Relaxed structures from a DFT study of RuO4 adsorbed on TiN(111), with a full layer of O in the places of the next N

They can include metastable forms and reference structures, such as a clean host or a free molecule. Learned potentials proposed many of the starting structures, and made any amorphous part.

A slab (N36O28RuTi48), relaxed in r2SCAN+rVV10 with the first 48 atoms held:
113
Lattice="10.3475 0 0 -5.1737 8.9612 0 0 0 26" pbc="T T F"
O 1.725 0 5
O 6.898 0 5
O -0.862 1.494 5
O 4.311 1.494 5
O 1.725 2.987 5
O 6.898 2.987 5
O -0.862 4.481 5
O 4.311 4.481 5
O -3.449 5.974 5
O 1.725 5.974 5
O -0.862 7.468 5
O 4.311 7.468 5
Ti 3.449 0 5.95
Ti 8.623 0 5.95
Ti 0.862 1.494 5.95
Ti 6.036 1.494 5.95
Ti -1.725 2.987 5.95
Ti 3.449 2.987 5.95
Ti 0.862 4.481 5.95
Ti 6.036 4.481 5.95
Ti -1.725 5.974 5.95
Ti 3.449 5.974 5.95
Ti -4.311 7.468 5.95
Ti 0.862 7.468 5.95
N 0 0 7.17
N 5.174 0 7.17
N 2.587 1.494 7.17
N 7.761 1.494 7.17
N 0 2.987 7.17
N 5.174 2.987 7.17
N -2.587 4.481 7.17
N 2.587 4.481 7.17
N 0 5.974 7.17
N 5.174 5.974 7.17
N -2.587 7.468 7.17
N 2.587 7.468 7.17
Ti 1.725 0 8.389
Ti 6.898 0 8.389
Ti -0.862 1.494 8.389
Ti 4.311 1.494 8.389
Ti 1.725 2.987 8.389
Ti 6.898 2.987 8.389
Ti -0.862 4.481 8.389
Ti 4.311 4.481 8.389
Ti -3.449 5.974 8.389
Ti 1.725 5.974 8.389
Ti -0.862 7.468 8.389
Ti 4.311 7.468 8.389
N 8.626 0.001 9.613
N 0.871 1.473 9.603
N 6.046 1.513 9.604
N -1.721 2.984 9.603
N 3.461 3.006 9.604
N 0.861 4.484 9.613
N 6.039 4.487 9.606
N -1.726 5.986 9.613
N 3.444 5.976 9.603
N -4.3 7.472 9.613
N 0.84 7.465 9.603
N -1.728 8.955 9.618
Ti 5.189 0.033 10.773
Ti 2.607 1.523 10.773
Ti 7.774 1.511 10.836
Ti 0.017 2.934 10.787
Ti 5.193 3.02 10.826
Ti -2.524 4.494 10.826
Ti 2.595 4.501 10.836
Ti 5.154 6.035 10.826
Ti 2.533 7.456 10.787
Ti -0.046 5.994 10.881
Ti -2.62 7.411 10.918
Ti -5.134 8.932 10.881
N 6.858 5.905 11.93
N 1.756 0.04 12.025
N 4.313 1.497 12.049
N -0.815 4.428 12.01
N -0.843 7.514 12.025
N 4.242 7.483 12.01
N 6.885 0.02 12.052
N -0.849 1.5 12.05
N 1.749 2.986 12.052
N 6.904 3.006 12.057
N 4.325 4.496 12.057
N 1.723 5.989 12.05
Ti -1.682 3.039 13.243
Ti 0.83 4.51 13.236
Ti 6.105 4.601 13.168
Ti 3.472 6.037 13.244
Ti -1.747 8.923 13.171
Ti 3.491 8.948 13.235
Ti 0.874 1.502 13.253
Ti 0.864 7.483 13.253
Ti 6.054 1.496 13.428
Ti 3.442 3.004 13.428
O 5.171 0.018 14.216
O 2.603 1.5 14.216
O 7.745 1.511 14.2
O 0.003 3.011 14.214
O 5.171 2.983 14.206
O 2.609 4.476 14.2
O 2.606 7.482 14.214
O -2.573 4.495 14.324
O 5.179 5.993 14.325
O -0.046 0.085 14.389
O 0.096 5.976 14.389
O -2.567 7.503 14.438
Ti -1.648 5.944 14.993
Ti 5.971 7.519 14.992
O -1.892 5.995 16.733
O -4.21 7.333 16.732
O 6.158 4.695 17.964
Ru -3.345 6.156 17.967
O -2.883 6.957 19.364

A slab (N36O28RuTi48, net moment 0.8 μB), relaxed in r2SCAN+rVV10 with the first 48 atoms held:
113
Lattice="10.3475 0 0 -5.1737 8.9612 0 0 0 26" pbc="T T F"
O 1.725 0 5
O 6.898 0 5
O -0.862 1.494 5
O 4.311 1.494 5
O 1.725 2.987 5
O 6.898 2.987 5
O -0.862 4.481 5
O 4.311 4.481 5
O -3.449 5.974 5
O 1.725 5.974 5
O -0.862 7.468 5
O 4.311 7.468 5
Ti 3.449 0 5.95
Ti 8.623 0 5.95
Ti 0.862 1.494 5.95
Ti 6.036 1.494 5.95
Ti -1.725 2.987 5.95
Ti 3.449 2.987 5.95
Ti 0.862 4.481 5.95
Ti 6.036 4.481 5.95
Ti -1.725 5.974 5.95
Ti 3.449 5.974 5.95
Ti -4.311 7.468 5.95
Ti 0.862 7.468 5.95
N 0 0 7.17
N 5.174 0 7.17
N 2.587 1.494 7.17
N 7.761 1.494 7.17
N 0 2.987 7.17
N 5.174 2.987 7.17
N -2.587 4.481 7.17
N 2.587 4.481 7.17
N 0 5.974 7.17
N 5.174 5.974 7.17
N -2.587 7.468 7.17
N 2.587 7.468 7.17
Ti 1.725 0 8.389
Ti 6.898 0 8.389
Ti -0.862 1.494 8.389
Ti 4.311 1.494 8.389
Ti 1.725 2.987 8.389
Ti 6.898 2.987 8.389
Ti -0.862 4.481 8.389
Ti 4.311 4.481 8.389
Ti -3.449 5.974 8.389
Ti 1.725 5.974 8.389
Ti -0.862 7.468 8.389
Ti 4.311 7.468 8.389
N 8.627 0.001 9.613
N 0.872 1.473 9.603
N 6.046 1.513 9.605
N -1.721 2.984 9.602
N 3.461 3.006 9.605
N 0.861 4.485 9.613
N 6.039 4.487 9.606
N -1.727 5.987 9.613
N 3.445 5.976 9.603
N -4.299 7.472 9.613
N 0.84 7.466 9.603
N -1.728 8.955 9.619
Ti 5.188 0.035 10.774
Ti 2.609 1.524 10.774
Ti 7.775 1.51 10.834
Ti 0.017 2.935 10.784
Ti 5.194 3.022 10.825
Ti -2.525 4.495 10.825
Ti 2.594 4.501 10.834
Ti 5.156 6.035 10.825
Ti 2.533 7.457 10.784
Ti -0.047 5.995 10.878
Ti -2.618 7.414 10.92
Ti -5.133 8.931 10.878
N 6.857 5.903 11.928
N 1.756 0.04 12.026
N -0.849 1.501 12.049
N 4.313 1.496 12.049
N -0.813 4.428 12.007
N 1.724 5.989 12.049
N -0.843 7.515 12.026
N 4.241 7.484 12.007
N 6.885 0.02 12.051
N 1.749 2.986 12.051
N 6.905 3.008 12.057
N 4.326 4.497 12.057
Ti -1.687 3.048 13.249
Ti 0.829 4.513 13.238
Ti 6.109 4.608 13.179
Ti 3.483 6.037 13.25
Ti -1.755 8.909 13.184
Ti 3.494 8.949 13.238
Ti 0.872 1.499 13.253
Ti 0.862 7.479 13.253
Ti 6.052 1.495 13.429
Ti 3.442 3.002 13.429
O 5.173 0.017 14.214
O 2.602 1.501 14.214
O 7.746 1.51 14.194
O 0.002 3.014 14.209
O 5.171 2.983 14.199
O 2.609 4.476 14.194
O 2.61 7.483 14.209
O -2.573 4.493 14.31
O 5.177 5.993 14.31
O -0.051 0.098 14.384
O 0.11 5.979 14.384
O -2.562 7.511 14.447
Ti -1.639 5.945 15.011
Ti 5.968 7.527 15.011
O -1.878 5.967 16.725
O 6.107 7.331 16.725
O 6.075 4.548 17.267
Ru 6.876 5.936 17.861
O -3.271 6.283 19.478

A slab (N36O28RuTi48, net moment 0.5 μB), relaxed in rev-vdW-DF2 with the first 48 atoms held:
113
Lattice="10.362 0 0 -5.181 8.9737 0 0 0 26.0364" pbc="T T F"
O 1.727 0 5.007
O 6.908 0 5.007
O -0.863 1.496 5.007
O 4.317 1.496 5.007
O 1.727 2.991 5.007
O 6.908 2.991 5.007
O -0.863 4.487 5.007
O 4.317 4.487 5.007
O -3.454 5.982 5.007
O 1.727 5.982 5.007
O -0.863 7.479 5.007
O 4.317 7.479 5.007
Ti 3.454 0 5.958
Ti 8.635 0 5.958
Ti 0.863 1.496 5.958
Ti 6.045 1.496 5.958
Ti -1.727 2.991 5.958
Ti 3.454 2.991 5.958
Ti 0.863 4.487 5.958
Ti 6.045 4.487 5.958
Ti -1.727 5.982 5.958
Ti 3.454 5.982 5.958
Ti -4.317 7.479 5.958
Ti 0.863 7.479 5.958
N 0 0 7.18
N 5.181 0 7.18
N 2.591 1.496 7.18
N 7.772 1.496 7.18
N 0 2.991 7.18
N 5.181 2.991 7.18
N -2.591 4.487 7.18
N 2.591 4.487 7.18
N 0 5.982 7.18
N 5.181 5.982 7.18
N -2.591 7.479 7.18
N 2.591 7.479 7.18
Ti 1.727 0 8.401
Ti 6.908 0 8.401
Ti -0.863 1.496 8.401
Ti 4.317 1.496 8.401
Ti 1.727 2.991 8.401
Ti 6.908 2.991 8.401
Ti -0.863 4.487 8.401
Ti 4.317 4.487 8.401
Ti -3.454 5.982 8.401
Ti 1.727 5.982 8.401
Ti -0.863 7.479 8.401
Ti 4.317 7.479 8.401
N 8.639 0.001 9.626
N 0.872 1.475 9.615
N 6.054 1.514 9.617
N -1.723 2.988 9.615
N 3.465 3.009 9.617
N 0.862 4.49 9.626
N 6.048 4.493 9.62
N -1.728 5.994 9.626
N 3.449 5.984 9.615
N -4.307 7.483 9.626
N 0.841 7.476 9.615
N -1.731 8.967 9.631
Ti 5.195 0.032 10.79
Ti 2.611 1.524 10.79
Ti 0.018 2.942 10.801
Ti 5.198 3.022 10.841
Ti -2.53 4.498 10.839
Ti 2.598 4.507 10.85
Ti 5.16 6.04 10.839
Ti 2.538 7.469 10.801
Ti 7.785 1.512 10.85
Ti -0.042 6.002 10.892
Ti -2.622 7.423 10.926
Ti -5.144 8.947 10.892
N 6.87 5.917 11.95
N 1.756 0.035 12.043
N -0.818 4.439 12.027
N -0.847 7.521 12.043
N 4.254 7.494 12.027
N 6.895 0.02 12.067
N -0.85 1.502 12.065
N 4.319 1.498 12.066
N 1.75 2.99 12.068
N 6.913 3.01 12.073
N 4.332 4.5 12.073
N 1.726 5.997 12.065
Ti 6.116 4.611 13.188
Ti -1.75 8.934 13.191
Ti 0.876 1.502 13.27
Ti -1.684 3.043 13.26
Ti 0.831 4.514 13.255
Ti 3.477 6.046 13.26
Ti 0.863 7.492 13.27
Ti 3.494 8.959 13.255
Ti 6.063 1.499 13.444
Ti 3.448 3.009 13.444
O 5.178 0.015 14.242
O 2.604 1.501 14.242
O 7.758 1.513 14.227
O 0.003 3.016 14.239
O 5.178 2.987 14.234
O 2.612 4.484 14.227
O 2.61 7.494 14.239
O -2.578 4.5 14.348
O 5.186 6 14.348
O -0.048 0.089 14.415
O 0.101 5.986 14.414
O -2.572 7.511 14.466
Ti -1.647 5.95 15.035
Ti 5.976 7.531 15.035
O -1.895 6.001 16.78
O -4.217 7.342 16.78
O 6.142 4.657 17.924
Ru -3.369 6.13 18.017
O -2.953 6.85 19.483

A slab (N36O28RuTi48, net moment 0.8 μB), relaxed in vdW-DF2 with the first 48 atoms held:
113
Lattice="10.6041 0 0 -5.3021 9.1834 0 0 0 26.6448" pbc="T T F"
O 1.768 0 5.124
O 7.069 0 5.124
O -0.883 1.531 5.124
O 4.418 1.531 5.124
O 1.768 3.061 5.124
O 7.069 3.061 5.124
O -0.883 4.592 5.124
O 4.418 4.592 5.124
O -3.535 6.122 5.124
O 1.768 6.122 5.124
O -0.883 7.653 5.124
O 4.418 7.653 5.124
Ti 3.534 0 6.098
Ti 8.837 0 6.098
Ti 0.883 1.531 6.098
Ti 6.186 1.531 6.098
Ti -1.768 3.061 6.098
Ti 3.534 3.061 6.098
Ti 0.883 4.592 6.098
Ti 6.186 4.592 6.098
Ti -1.768 6.122 6.098
Ti 3.534 6.122 6.098
Ti -4.418 7.653 6.098
Ti 0.883 7.653 6.098
N 0 0 7.348
N 5.302 0 7.348
N 2.651 1.531 7.348
N 7.953 1.531 7.348
N 0 3.061 7.348
N 5.302 3.061 7.348
N -2.651 4.592 7.348
N 2.651 4.592 7.348
N 0 6.122 7.348
N 5.302 6.122 7.348
N -2.651 7.653 7.348
N 2.651 7.653 7.348
Ti 1.768 0 8.597
Ti 7.069 0 8.597
Ti -0.883 1.531 8.597
Ti 4.418 1.531 8.597
Ti 1.768 3.061 8.597
Ti 7.069 3.061 8.597
Ti -0.883 4.592 8.597
Ti 4.418 4.592 8.597
Ti -3.535 6.122 8.597
Ti 1.768 6.122 8.597
Ti -0.883 7.653 8.597
Ti 4.418 7.653 8.597
N 8.837 0 9.849
N 0.895 1.508 9.84
N 6.196 1.551 9.844
N -1.763 3.056 9.838
N 3.547 3.08 9.844
N 0.884 4.592 9.849
N 6.187 4.594 9.837
N -1.771 6.134 9.848
N 3.528 6.124 9.838
N -4.406 7.655 9.848
N 0.859 7.652 9.841
N 3.535 0.001 9.852
Ti 5.317 0.043 11.04
Ti 2.68 1.565 11.04
Ti 7.968 1.548 11.107
Ti 0.019 2.995 11.05
Ti 5.326 3.103 11.103
Ti -2.572 4.601 11.091
Ti 2.659 4.613 11.107
Ti 5.271 6.196 11.091
Ti 2.584 7.636 11.05
Ti -0.065 6.151 11.156
Ti -2.695 7.576 11.207
Ti -5.245 9.141 11.156
N 7.023 6.041 12.201
N 1.806 0.045 12.311
N 7.053 0.019 12.345
N -0.867 1.532 12.343
N 4.417 1.528 12.34
N 1.792 3.057 12.345
N -0.827 4.525 12.291
N 1.76 6.138 12.343
N -0.865 7.709 12.311
N 4.332 7.668 12.291
N 7.081 3.088 12.35
N 4.436 4.616 12.35
Ti 6.269 4.736 13.485
Ti -1.81 9.11 13.497
Ti 0.878 1.538 13.596
Ti -1.743 3.144 13.588
Ti 0.838 4.63 13.559
Ti 3.594 6.185 13.588
Ti 0.892 7.651 13.596
Ti 3.591 9.163 13.559
Ti 6.197 1.518 13.803
Ti 3.518 3.065 13.803
O 7.933 1.551 14.53
O 5.293 3.045 14.543
O -0.001 3.082 14.541
O 2.679 4.585 14.53
O 2.669 7.663 14.541
O 5.303 0.013 14.555
O 2.662 1.538 14.555
O -0.042 0.076 14.727
O -2.623 4.627 14.654
O 0.087 6.124 14.727
O 5.319 6.164 14.654
O -2.631 7.687 14.822
Ti -1.682 6.097 15.414
Ti 6.121 7.714 15.414
O -1.912 6.109 17.16
O 6.247 7.521 17.16
O 6.256 4.713 17.952
Ru -3.506 6.171 18.409
O -3.216 6.674 20.007
